Relaxed structures from a DFT study of these cases:
- a Si dangling bond (backed by two Si and one O) near the interface of HfO2/SiO2 on Si(001)
- a Si dangling bond (backed by two Si and one O) with added F near the interface of HfO2/SiO2 on Si(001)

They can include metastable forms and reference structures, such as a clean host or a free molecule. Learned potentials proposed many of the starting structures, and made any amorphous part.

A periodic cell (FH4Hf33O130Si122, charge -1), relaxed in HSE06:
290
Lattice="10.8885 0 0 0 10.8885 0 1.0762 -0.3654 37.9438" pbc="T T T"
O 2.861 2.719 0.125
O 8.325 8.104 0.179
Si 4.035 3.845 0.288
Si 9.464 9.261 0.264
Si 1.603 1.725 0.423
Si 2.008 7.054 0.375
Si 4.104 9.386 0.424
Si 7.204 6.972 0.497
Si 7.512 1.795 0.579
Si 9.179 3.569 0.619
Si 0.246 8.146 1.538
Si 2.83 0.049 1.622
Si 8.485 0.011 1.708
Si 5.673 2.776 1.653
Si 3.028 5.459 1.708
Si 5.636 8.192 1.74
Si 8.309 5.385 1.795
Si 0.108 2.757 1.853
Si 4.274 1.379 2.978
Si 9.792 6.791 2.988
Si 1.527 9.528 2.998
Si 7.035 9.572 3.04
Si 1.567 4.157 3.066
Si 4.342 6.798 3.118
Si 9.787 1.284 3.186
Si 6.928 4.098 3.151
Si 8.407 8.163 4.348
Si 5.626 0.022 4.375
Si 2.933 2.741 4.377
Si 8.359 2.705 4.426
Si 0.213 5.481 4.43
Si 2.918 8.192 4.375
Si 5.647 5.465 4.518
Si 0.255 10.831 4.495
Si 1.608 1.371 5.786
Si 6.984 1.361 5.76
Si 4.257 4.084 5.803
Si 9.729 4.094 5.771
Si 1.57 6.844 5.76
Si 7.064 6.836 5.769
Si 4.293 9.535 5.759
Si 9.731 9.49 5.794
Si 2.955 0.014 7.146
Si 8.363 0.009 7.103
Si 0.213 2.728 7.118
Si 5.639 2.712 7.127
Si 2.895 5.471 7.124
Si 5.672 8.18 7.137
Si 8.386 5.457 7.164
Si 0.223 8.156 7.152
Si 4.307 1.379 8.514
Si 9.727 1.358 8.466
Si 7.003 4.046 8.487
Si 1.564 4.104 8.481
Si 4.261 6.812 8.48
F 7.015 6.806 8.519
Si 9.78 6.804 8.526
Si 1.57 9.536 8.489
Si 7.026 9.578 8.494
Si 11.052 -0.028 9.824
Si 8.349 2.688 9.843
Si 2.962 2.789 9.832
Si 5.678 5.473 9.827
Si 2.936 8.181 9.848
Si 8.343 8.15 9.846
Si 5.695 0.04 9.86
Si 11.117 5.441 9.876
Si 1.563 1.378 11.052
Si 4.335 4.122 11.245
Si 9.68 4.089 11.177
Si 1.586 6.822 11.222
Si 4.359 9.532 11.183
Si 9.69 9.521 11.242
Si 7.028 1.357 11.291
Si 6.986 6.817 11.258
Si 2.969 0.085 12.383
Si 11.061 2.657 12.409
Si 5.67 2.736 12.642
Si 2.974 5.511 12.593
Si 8.345 5.461 12.581
Si 5.679 8.188 12.643
Si 11.104 8.181 12.567
Si 8.337 -0.045 12.685
Si 1.527 4.043 13.69
Si 1.674 9.606 13.733
Si 4.28 1.311 13.913
Si 9.788 1.328 13.909
Si 9.739 6.819 13.929
Si 7.014 4.116 14.018
Si 4.252 6.919 14.046
Si 7.004 9.491 14.154
Si 2.621 2.517 15.041
Si 0.565 0.191 15.141
Si 10.936 5.176 15.056
Si 8.73 2.97 15.17
Si 3.285 8.776 15.208
Si 5.093 10.405 15.228
Si 5.861 5.769 15.295
Si 8.238 7.849 15.449
O 1.568 1.396 15.599
O 9.839 4.086 15.671
O 7.063 6.767 15.769
H 0.837 5.782 16.151
O 3.044 3.333 16.39
O 8.181 2.198 16.51
H 5.35 -0.048 16.633
O 11.207 10.262 16.554
O 5.131 5.399 16.711
O 2.498 8.666 16.685
O 8.905 8.105 16.949
Si 1.289 9.376 17.515
Si 2.586 3.393 17.931
O 6.473 3.543 17.918
Si 7.867 2.726 17.997
O 10.041 5.935 18
O 1.069 3.995 18.083
Si 5.313 4.647 18.11
Si 9.792 7.526 18.178
O 11.226 8.268 18.216
O 9.22 3.495 18.497
O 2.664 1.916 18.561
O 3.824 4.213 18.619
Si 10.501 4.511 18.632
O 1.96 10.271 18.692
O 7.479 1.51 18.967
O 5.933 5.572 19.294
Si 2.059 0.775 19.504
O 9.024 7.765 19.626
O 11.446 1.284 19.888
O 6.666 10.09 19.979
Si 7.535 0.56 20.25
O 10.71 4.745 20.212
O 9.124 0.263 20.465
Si 6.368 5.196 20.804
O 2.923 0.613 20.859
Si 10.391 1.044 21.055
O 7.809 4.55 21.104
Si 9.194 7.997 21.218
Hf 5.993 8.806 21.288
O 5.265 4.174 21.445
O 6.358 6.669 21.506
O 7.066 1.223 21.639
O 10.343 8.96 21.634
O 3.24 5.782 21.675
Hf 9.709 4.478 21.815
O 10.03 2.425 21.902
O 4.148 8.25 21.892
O 7.842 8.561 22.035
O 9.313 6.586 22.071
O 2.836 3.173 22.179
Si 3.874 4.391 22.198
O 1.552 7.728 22.156
O 11.052 0.297 22.335
Si 3.01 7.211 22.376
O 5.418 10.268 22.576
Hf 3.123 1.058 22.766
Hf 0.694 9.257 23.134
O 11.267 4.82 23.152
Hf 7.569 6.643 23.319
O 2.593 9.981 23.284
Hf 6.571 0.863 23.522
O 4.88 1.948 23.571
O 1.579 1.839 23.728
O 6.46 5.022 23.831
Hf 10.431 1.563 23.948
O 3.831 4.62 23.854
O 8.399 1.999 24.007
O 8.845 4.881 23.951
O 3.341 7.23 24.049
O 5.874 7.62 24.051
Hf 4.441 9.21 24.124
Hf 1.834 3.848 24.179
Hf 10.415 6.052 24.726
O 11.454 7.848 24.664
O 10.632 10.631 24.734
O 8.715 7.454 24.781
O 6.215 10.17 24.894
Hf 7.492 3.624 25.017
Hf 5.035 5.934 24.994
O 3.708 0.346 25.075
O 10.997 3.079 25.262
O 6.565 1.693 25.526
O 1.365 5.502 25.456
Hf 4.528 2.202 25.705
O 2.707 3.023 25.895
O 5.577 4.022 25.936
Hf 2.15 7.332 26.011
O 3.702 8.789 26.026
O 6.689 6.284 26.334
O 3.746 6.04 26.509
O 8.603 9.782 26.521
O 9.779 6.013 26.604
Hf 6.821 -0.228 26.753
Hf 8.295 7.594 26.781
Hf 10.523 10.443 26.79
O 1.453 0.786 26.857
O 7.979 3.769 26.912
O 1.276 9.136 26.874
Hf 3.016 10.484 26.914
O 9.924 1.469 27.047
Hf 0.932 2.724 27.163
O 4.688 0.915 27.349
O 6.497 8.842 27.562
Hf 6.505 4.931 27.901
O 9.969 7.948 28.019
O 1.94 6.918 28.067
O 7.256 1.155 28.181
O 10.381 3.929 28.2
O 2.235 3.801 28.32
Hf 8.868 2.513 28.383
O 4.903 3.698 28.475
Hf 3.374 5.483 28.495
O 8.02 6.188 28.546
Hf 9.952 5.872 28.747
O 5.212 6.414 28.846
O 2.769 9.732 28.877
O 10.617 10.341 28.868
Hf 0.827 8.523 28.977
Hf 5.59 1.895 29.206
O 0.918 1.882 29.356
O 7.294 3.48 29.41
Hf 5.761 8.352 29.392
O 5.402 10.506 29.653
O 3.722 1.524 29.894
O 11.063 6.946 30.105
Hf 2.35 2.986 30.204
O 9.266 1.884 30.266
O 2.89 5.117 30.375
O 7.371 8.229 30.373
Hf 3.605 10.385 30.529
Hf 10.889 0.497 30.583
O 9.541 4.659 30.755
O 4.411 8.502 30.895
O 0.896 9.368 30.881
O 5.849 2.505 31.242
Hf 7.925 3.254 31.404
O 1.937 0.857 31.601
O 1.06 3.696 31.663
Si 7.713 8.416 31.939
Si 10.581 4.505 31.972
O 3.508 3.397 32.059
O 7.068 4.933 32.085
Hf 11.162 7.874 32.146
O 9.172 7.852 32.182
O 9.876 0.107 32.272
O 2.4 7.223 32.254
O 7.469 9.959 32.321
Si 4.824 2.604 32.513
Hf 2.517 5.197 32.465
O 7.812 1.712 32.621
O 11.243 5.822 32.611
O 3.202 9.848 32.694
O 6.51 7.598 32.755
Si 8.41 0.257 32.928
O 4.242 1.121 32.86
O 4.733 5.965 32.946
Si 2.732 0.481 32.993
Hf 4.056 7.964 32.966
O 9.773 3.6 33.08
Si 6.381 5.949 33.1
O 5.426 3.305 33.849
O 11.174 8.723 33.929
O 1.913 0.786 34.309
O 2.445 5.224 34.416
O 8.261 0.076 34.546
O 7.188 5.847 34.508
Si 9.986 3.44 34.746
O 3.414 7.635 34.81
O 11.51 2.884 35.079
O 8.789 2.507 35.247
O 9.257 7.461 35.234
O 3.483 2.525 35.318
O 9.627 4.912 35.288
Si 5.107 2.787 35.383
Si 2.444 6.471 35.444
Si 10.746 8.143 35.368
O 6.2 1.567 35.508
Si 1.953 1.948 35.455
Si 8.48 6.063 35.486
Si 7.812 1.246 35.568
O 11.823 6.991 35.708
O 5.433 3.791 36.619
O 10.8 9.218 36.604
O 1.87 1.253 36.907
O 2.866 5.909 36.901
O 7.855 6.001 36.974
O 8.156 0.796 37.062
H 10.72 3.608 37.219
H 5.824 9.595 37.154
O 4.099 7.891 37.88

A periodic cell (FH4Hf33O130Si122, net moment 1 μB), relaxed in HSE06:
290
Lattice="10.8885 0 0 0 10.8885 0 1.0762 -0.3654 37.9438" pbc="T T T"
O 2.85 2.746 0.139
O 8.31 8.127 0.192
Si 9.454 9.279 0.248
Si 4.026 3.872 0.271
Si 1.593 1.747 0.409
Si 2 7.072 0.362
Si 4.097 9.408 0.409
Si 7.184 6.993 0.477
Si 7.504 1.81 0.567
Si 9.172 3.584 0.607
Si 0.235 8.166 1.524
Si 2.822 0.072 1.601
Si 5.669 2.81 1.634
Si 8.482 0.029 1.704
Si 3.021 5.481 1.703
Si 5.625 8.216 1.732
Si 0.099 2.773 1.845
Si 8.281 5.398 1.768
Si 4.262 1.418 2.94
Si 9.751 6.814 2.946
Si 1.521 9.552 2.979
Si 7.026 9.594 3.032
Si 6.921 4.119 3.148
Si 1.552 4.179 3.051
Si 4.336 6.82 3.11
Si 9.78 1.305 3.184
Si 5.619 0.078 4.332
Si 8.398 8.181 4.343
Si 8.346 2.719 4.427
Si 2.926 2.762 4.354
Si 0.161 5.507 4.376
Si 2.904 8.208 4.355
Si 0.255 -0.037 4.486
Si 5.641 5.485 4.519
Si 1.502 6.87 5.697
Si 4.277 9.596 5.699
Si 1.612 1.395 5.773
Si 6.972 1.38 5.765
Si 4.253 4.094 5.786
Si 9.731 4.105 5.758
Si 7.067 6.843 5.785
Si 9.723 9.509 5.779
Si 2.816 5.475 7.008
Si 5.69 8.279 7.032
Si 2.951 0.03 7.137
Si 8.357 0.011 7.097
Si 0.224 2.747 7.119
Si 5.63 2.736 7.134
Si 11.089 8.175 7.139
Si 8.403 5.462 7.156
Si 3.868 7.263 8.043
Si 4.32 1.373 8.513
Si 9.73 1.365 8.454
Si 7.08 4.013 8.485
Si 1.582 4.127 8.481
Si 9.761 6.813 8.524
Si 1.534 9.577 8.474
Si 7.036 9.55 8.492
F 4.813 6.051 9.198
Si 11.042 0 9.827
Si 2.981 2.781 9.828
Si 5.703 0.021 9.86
Si 8.395 2.669 9.87
Si 11.115 5.446 9.874
Si 8.383 8.17 9.861
Si 2.876 8.275 9.875
Si 5.915 5.172 10.129
Si 1.59 1.371 11.069
Si 9.724 4.073 11.197
Si 1.611 6.807 11.212
Si 4.377 9.529 11.198
Si 7.05 1.325 11.295
Si 7.086 6.812 11.29
Si 9.722 9.521 11.264
Si 4.347 3.978 11.378
Si 3.002 0.081 12.407
Si 11.093 2.639 12.43
Si 8.419 5.438 12.621
Si 3.005 5.498 12.595
Si 5.694 8.158 12.633
Si 11.134 8.155 12.575
Si 8.35 -0.07 12.699
Si 5.724 2.64 12.737
Si 1.562 4.028 13.699
Si 1.693 9.597 13.735
Si 9.804 1.309 13.917
Si 4.299 1.26 13.988
Si 7.051 4.102 14.041
Si 9.787 6.809 13.97
Si 4.274 6.895 14.049
Si 7.018 9.454 14.155
Si 2.638 2.503 15.072
Si 10.987 5.161 15.086
Si 0.577 0.171 15.151
Si 8.765 2.954 15.192
Si 3.287 8.744 15.217
Si 5.877 5.746 15.313
Si 5.111 10.342 15.266
Si 8.26 7.83 15.469
O 1.567 1.388 15.597
O 9.889 4.06 15.67
O 7.083 6.745 15.761
H 0.895 5.755 16.18
O 3.039 3.332 16.409
O 8.202 2.184 16.517
O 11.22 10.234 16.549
H 5.394 -0.139 16.672
O 5.134 5.388 16.716
O 2.496 8.629 16.681
O 8.914 8.099 16.959
Si 1.299 9.354 17.527
O 6.476 3.528 17.892
Si 7.871 2.715 18.008
Si 2.586 3.385 17.959
O 10.047 5.924 17.986
O 1.071 3.988 18.097
Si 5.321 4.633 18.121
Si 9.798 7.511 18.197
O 11.233 8.252 18.223
O 9.222 3.491 18.495
O 2.668 1.902 18.566
O 3.832 4.204 18.627
Si 10.501 4.507 18.65
O 1.983 10.261 18.679
O 7.473 1.498 18.965
O 5.953 5.556 19.291
Si 2.066 0.759 19.516
O 9.024 7.75 19.628
O 11.447 1.257 19.881
O 6.663 10.079 19.975
O 10.706 4.754 20.22
Si 7.532 0.547 20.254
O 9.124 0.256 20.454
Si 6.374 5.191 20.812
O 2.927 0.597 20.865
Si 10.389 1.033 21.054
O 7.812 4.538 21.102
Si 9.194 7.993 21.225
Hf 5.989 8.805 21.3
O 5.264 4.171 21.442
O 6.365 6.667 21.502
O 7.067 1.214 21.638
O 10.35 8.955 21.618
O 3.238 5.775 21.673
Hf 9.705 4.471 21.831
O 10.033 2.42 21.891
O 4.143 8.242 21.876
O 7.846 8.562 22.037
O 9.311 6.582 22.073
O 2.839 3.164 22.175
Si 3.874 4.385 22.2
O 1.55 7.72 22.153
O 11.045 0.289 22.336
Si 3.009 7.205 22.373
O 5.408 10.27 22.578
Hf 3.127 1.051 22.778
Hf 0.693 9.249 23.133
O 11.268 4.817 23.153
Hf 7.57 6.647 23.326
O 2.589 9.973 23.283
Hf 6.571 0.861 23.527
O 4.883 1.951 23.572
O 1.577 1.835 23.726
O 6.46 5.024 23.828
O 3.83 4.616 23.853
O 8.845 4.879 23.948
Hf 10.429 1.557 23.95
O 8.399 2 24.001
O 3.342 7.228 24.045
O 5.872 7.623 24.042
Hf 4.436 9.209 24.128
Hf 1.833 3.845 24.181
Hf 10.415 6.048 24.731
O 11.453 7.843 24.663
O 10.629 10.626 24.734
O 8.717 7.454 24.783
O 6.21 10.17 24.895
Hf 7.489 3.622 25.016
Hf 5.033 5.934 24.991
O 3.703 0.348 25.065
O 10.995 3.078 25.26
O 6.566 1.693 25.526
O 1.366 5.499 25.458
Hf 4.527 2.205 25.706
O 2.704 3.021 25.895
O 5.575 4.023 25.932
Hf 2.147 7.331 26.012
O 3.699 8.79 26.026
O 6.687 6.285 26.329
O 3.745 6.041 26.508
O 8.598 9.782 26.52
O 9.777 6.012 26.606
Hf 6.817 -0.229 26.756
Hf 8.291 7.596 26.782
Hf 10.517 10.442 26.79
O 1.447 0.787 26.856
O 7.975 3.77 26.91
O 1.272 9.136 26.871
Hf 3.01 10.487 26.91
O 9.919 1.47 27.043
Hf 0.927 2.724 27.163
O 4.682 0.915 27.345
O 6.494 8.84 27.561
Hf 6.501 4.935 27.898
O 9.966 7.949 28.017
O 1.935 6.917 28.066
O 7.25 1.156 28.182
O 10.375 3.929 28.201
O 2.23 3.801 28.32
Hf 8.862 2.513 28.379
O 4.898 3.699 28.469
Hf 3.37 5.482 28.493
O 8.016 6.191 28.545
Hf 9.948 5.873 28.745
O 5.208 6.414 28.846
O 2.763 9.734 28.871
O 10.612 10.342 28.867
Hf 0.824 8.526 28.973
Hf 5.583 1.896 29.201
O 0.91 1.883 29.355
O 7.288 3.482 29.407
Hf 5.757 8.353 29.39
O 5.392 10.505 29.647
O 3.717 1.526 29.895
O 11.057 6.951 30.107
Hf 2.343 2.987 30.204
O 9.257 1.886 30.266
O 2.882 5.121 30.375
O 7.369 8.238 30.371
Hf 3.596 10.386 30.522
Hf 10.881 0.5 30.581
O 9.534 4.662 30.756
O 4.404 8.503 30.894
O 0.896 9.374 30.878
O 5.845 2.505 31.24
Hf 7.918 3.257 31.397
O 1.931 0.864 31.601
O 1.054 3.701 31.666
Si 7.707 8.425 31.937
Si 10.575 4.511 31.971
O 3.502 3.403 32.058
O 7.06 4.937 32.077
Hf 11.155 7.878 32.135
O 9.166 7.861 32.188
O 9.871 0.112 32.275
O 2.394 7.228 32.254
O 7.46 9.967 32.324
Si 4.819 2.608 32.507
Hf 2.511 5.203 32.458
O 7.809 1.723 32.629
O 11.237 5.828 32.612
O 6.501 7.605 32.75
O 3.198 9.855 32.694
Si 8.404 0.264 32.926
O 4.237 1.13 32.871
O 4.724 5.97 32.943
Si 2.728 0.488 32.99
Hf 4.05 7.971 32.957
O 9.768 3.611 33.085
Si 6.372 5.956 33.088
O 5.422 3.315 33.844
O 11.178 8.728 33.925
O 1.908 0.797 34.308
O 2.434 5.231 34.417
O 8.255 0.085 34.548
O 7.183 5.854 34.497
Si 9.979 3.452 34.743
O 3.412 7.643 34.812
O 11.503 2.897 35.086
O 9.255 7.471 35.236
O 3.477 2.538 35.327
O 8.789 2.517 35.262
O 9.617 4.92 35.299
Si 1.946 1.963 35.445
Si 5.101 2.801 35.372
Si 2.439 6.482 35.436
Si 10.745 8.151 35.357
O 6.194 1.585 35.519
Si 8.472 6.075 35.471
Si 7.805 1.257 35.562
O 11.822 7.007 35.724
O 5.421 3.812 36.61
O 10.788 9.233 36.597
O 1.861 1.271 36.904
O 2.863 5.918 36.9
O 7.834 6.029 36.961
O 8.143 0.802 37.063
H 5.822 9.613 37.143
H 10.729 3.631 37.217
O 4.09 7.912 37.88

A periodic cell (FH4Hf33O130Si122, net moment 1 μB), relaxed in HSE06:
290
Lattice="10.8885 0 0 0 10.8885 0 1.0762 -0.3654 37.9438" pbc="T T T"
O 2.855 2.714 0.142
O 8.318 8.1 0.204
Si 4.029 3.838 0.278
Si 9.459 9.254 0.255
Si 1.596 1.718 0.409
Si 2.001 7.041 0.366
Si 4.102 9.379 0.413
Si 7.198 6.962 0.487
Si 7.504 1.785 0.571
Si 9.172 3.56 0.612
Si 0.238 8.137 1.54
Si 2.827 0.044 1.609
Si 8.48 0.002 1.709
Si 5.665 2.768 1.652
Si 3.022 5.447 1.708
Si 5.63 8.181 1.735
Si 0.103 2.751 1.844
Si 8.301 5.374 1.792
Si 4.266 1.366 2.97
Si 9.777 6.782 2.984
Si 1.525 9.528 2.983
Si 7.031 9.555 3.035
Si 1.556 4.146 3.058
Si 6.915 4.095 3.145
Si 4.339 6.786 3.109
Si 9.787 1.28 3.175
Si 5.632 0.014 4.372
Si 2.925 2.73 4.37
Si 8.346 2.692 4.411
Si 0.207 5.482 4.429
Si 8.397 8.15 4.367
Si 2.906 8.178 4.358
Si 5.63 5.449 4.529
Si 0.255 10.826 4.49
Si 9.716 4.08 5.742
Si 4.282 9.52 5.73
Si 1.602 1.363 5.783
Si 6.99 1.351 5.755
Si 4.241 4.066 5.794
Si 1.564 6.846 5.755
Si 7.046 6.819 5.796
Si 9.731 9.486 5.786
Si 2.944 -0.028 7.139
Si 8.358 -0.015 7.105
Si 5.641 2.688 7.128
Si 11.062 2.713 7.113
Si 2.874 5.47 7.125
Si 5.651 8.183 7.135
Si 8.389 5.432 7.161
Si 11.088 8.148 7.154
Si 4.321 1.287 8.495
Si 9.709 1.34 8.468
Si 1.472 4.115 8.464
Si 7.001 4.07 8.49
Si 4.289 6.808 8.483
Si 9.731 6.808 8.522
Si 1.556 9.517 8.49
Si 7.033 9.528 8.489
F 4.159 3.978 8.685
Si 3.069 2.896 9.716
Si 11.086 0.003 9.842
Si 5.702 -0.011 9.872
Si 8.352 2.701 9.851
Si 5.652 5.445 9.891
Si 11.068 5.448 9.887
Si 2.952 8.183 9.855
Si 8.381 8.185 9.88
Si 1.635 1.448 10.987
Si 9.68 4.08 11.197
Si 1.591 6.811 11.206
Si 7.002 6.828 11.214
Si 4.354 9.526 11.203
Si 9.724 9.55 11.25
Si 7.019 1.357 11.279
Si 4.335 4.114 11.353
Si 2.961 0.112 12.381
Si 11.089 2.639 12.403
Si 2.965 5.528 12.636
Si 8.343 5.466 12.584
Si 5.69 8.181 12.642
Si 11.119 8.175 12.571
Si 8.336 -0.037 12.688
Si 5.693 2.725 12.695
Si 1.522 4.04 13.697
Si 1.685 9.614 13.726
Si 4.281 1.305 13.93
Si 9.799 1.331 13.901
Si 9.742 6.817 13.927
Si 7.029 4.125 14.039
Si 4.255 6.934 14.056
Si 7.007 9.489 14.15
Si 0.566 0.187 15.15
Si 2.621 2.522 15.058
Si 10.944 5.179 15.07
Si 8.746 2.967 15.19
Si 3.288 8.79 15.221
Si 5.103 10.408 15.243
Si 5.858 5.775 15.316
Si 8.248 7.852 15.46
O 1.566 1.396 15.593
O 9.855 4.083 15.676
O 7.067 6.774 15.758
H 0.847 5.801 16.153
O 3.041 3.34 16.397
O 8.198 2.184 16.515
O 11.209 10.252 16.549
H 5.384 -0.051 16.642
O 5.119 5.424 16.723
O 2.498 8.668 16.684
O 8.916 8.105 16.947
Si 1.29 9.375 17.528
Si 2.586 3.395 17.946
O 6.484 3.56 17.862
Si 7.866 2.729 18
O 10.044 5.934 17.988
O 1.071 4.002 18.083
Si 5.319 4.649 18.115
Si 9.795 7.521 18.189
O 11.23 8.263 18.216
O 9.222 3.497 18.489
O 2.663 1.912 18.555
O 3.834 4.207 18.621
Si 10.502 4.514 18.642
O 1.963 10.277 18.688
O 7.449 1.532 18.976
O 5.949 5.562 19.294
Si 2.062 0.778 19.515
O 9.021 7.762 19.623
O 11.449 1.287 19.888
O 6.662 10.094 19.973
O 10.708 4.753 20.215
Si 7.529 0.564 20.251
O 9.123 0.277 20.436
Si 6.374 5.197 20.813
O 2.929 0.613 20.861
Si 10.385 1.048 21.052
O 7.813 4.545 21.102
Si 9.193 8 21.22
Hf 5.991 8.814 21.295
O 5.266 4.176 21.445
O 6.365 6.673 21.503
O 7.072 1.219 21.644
O 10.35 8.961 21.613
O 3.24 5.781 21.671
Hf 9.708 4.48 21.826
O 10.028 2.429 21.897
O 4.147 8.249 21.88
O 7.845 8.57 22.033
O 9.31 6.589 22.068
O 1.552 7.727 22.15
O 2.84 3.171 22.177
Si 3.875 4.391 22.2
O 11.036 0.295 22.332
Si 3.011 7.211 22.372
O 5.41 10.274 22.577
Hf 3.129 1.057 22.775
Hf 0.692 9.255 23.128
O 11.269 4.823 23.151
Hf 7.57 6.65 23.323
O 2.589 9.981 23.28
Hf 6.572 0.863 23.529
O 4.883 1.953 23.575
O 1.577 1.837 23.722
O 6.462 5.027 23.828
Hf 10.429 1.561 23.948
O 3.83 4.623 23.853
O 8.847 4.883 23.946
O 8.399 2.002 24.006
O 3.341 7.233 24.044
O 5.873 7.625 24.046
Hf 4.437 9.212 24.126
Hf 1.835 3.848 24.178
Hf 10.416 6.051 24.729
O 11.454 7.846 24.659
O 10.632 10.629 24.732
O 8.718 7.455 24.782
O 6.213 10.17 24.895
Hf 7.492 3.625 25.016
Hf 5.035 5.936 24.992
O 3.705 0.347 25.069
O 10.996 3.08 25.259
O 6.566 1.693 25.529
O 1.366 5.502 25.457
Hf 4.529 2.204 25.708
O 2.706 3.022 25.892
O 5.576 4.024 25.933
Hf 2.148 7.332 26.009
O 3.701 8.79 26.026
O 6.689 6.283 26.331
O 3.746 6.042 26.508
O 8.603 9.78 26.52
O 9.778 6.01 26.605
Hf 6.82 -0.232 26.756
Hf 8.293 7.593 26.782
Hf 10.521 10.442 26.787
O 1.451 0.786 26.857
O 7.977 3.767 26.912
O 1.274 9.134 26.872
Hf 3.013 10.485 26.912
O 9.923 1.469 27.044
Hf 0.929 2.724 27.16
O 4.684 0.912 27.348
O 6.5 8.836 27.563
Hf 6.502 4.93 27.898
O 9.967 7.944 28.021
O 1.935 6.914 28.066
O 7.254 1.151 28.183
O 10.378 3.926 28.201
O 2.233 3.796 28.319
Hf 8.865 2.51 28.38
O 4.9 3.692 28.469
Hf 3.37 5.48 28.491
O 8.017 6.185 28.547
Hf 9.949 5.869 28.745
O 5.208 6.409 28.846
O 2.765 9.728 28.873
O 10.615 10.339 28.866
Hf 0.824 8.521 28.974
Hf 5.587 1.892 29.201
O 0.914 1.879 29.358
O 7.29 3.476 29.41
Hf 5.761 8.346 29.391
O 5.396 10.496 29.648
O 3.722 1.519 29.898
O 11.059 6.945 30.109
Hf 2.348 2.981 30.201
O 9.26 1.879 30.267
O 2.886 5.115 30.375
O 7.37 8.225 30.377
Hf 3.602 10.378 30.523
Hf 10.885 0.494 30.58
O 9.537 4.651 30.76
O 4.41 8.495 30.898
O 0.895 9.365 30.88
O 5.849 2.496 31.243
Hf 7.922 3.247 31.398
O 1.935 0.853 31.602
O 1.06 3.692 31.665
Si 7.71 8.414 31.941
Si 10.58 4.499 31.973
O 3.507 3.395 32.058
O 7.066 4.926 32.088
Hf 11.157 7.868 32.136
O 9.168 7.851 32.193
O 9.875 0.102 32.274
O 2.397 7.219 32.256
O 7.463 9.957 32.325
Si 4.822 2.599 32.509
Hf 2.514 5.194 32.457
O 7.814 1.713 32.633
O 11.24 5.818 32.613
O 3.203 9.844 32.697
O 6.506 7.594 32.759
Si 8.409 0.253 32.926
O 4.239 1.121 32.873
O 4.729 5.96 32.948
Si 2.731 0.477 32.99
Hf 4.054 7.961 32.959
O 9.777 3.594 33.087
Si 6.377 5.945 33.096
O 5.423 3.302 33.849
O 11.179 8.711 33.931
O 1.911 0.782 34.309
O 2.437 5.215 34.417
O 8.264 0.071 34.549
O 7.184 5.842 34.509
Si 9.985 3.435 34.745
O 3.415 7.628 34.816
O 11.507 2.88 35.093
O 9.257 7.454 35.248
O 3.481 2.52 35.334
O 8.793 2.503 35.266
O 9.625 4.905 35.298
Si 1.95 1.945 35.448
Si 5.105 2.781 35.375
Si 2.443 6.465 35.437
Si 10.749 8.133 35.362
O 6.199 1.565 35.517
Si 8.478 6.055 35.478
Si 7.811 1.241 35.562
O 11.827 6.989 35.729
O 5.429 3.784 36.62
O 10.794 9.211 36.607
O 1.864 1.245 36.905
O 2.866 5.896 36.9
O 7.851 5.994 36.972
O 8.144 0.785 37.065
H 5.823 9.58 37.143
H 10.72 3.611 37.221
O 4.091 7.883 37.894
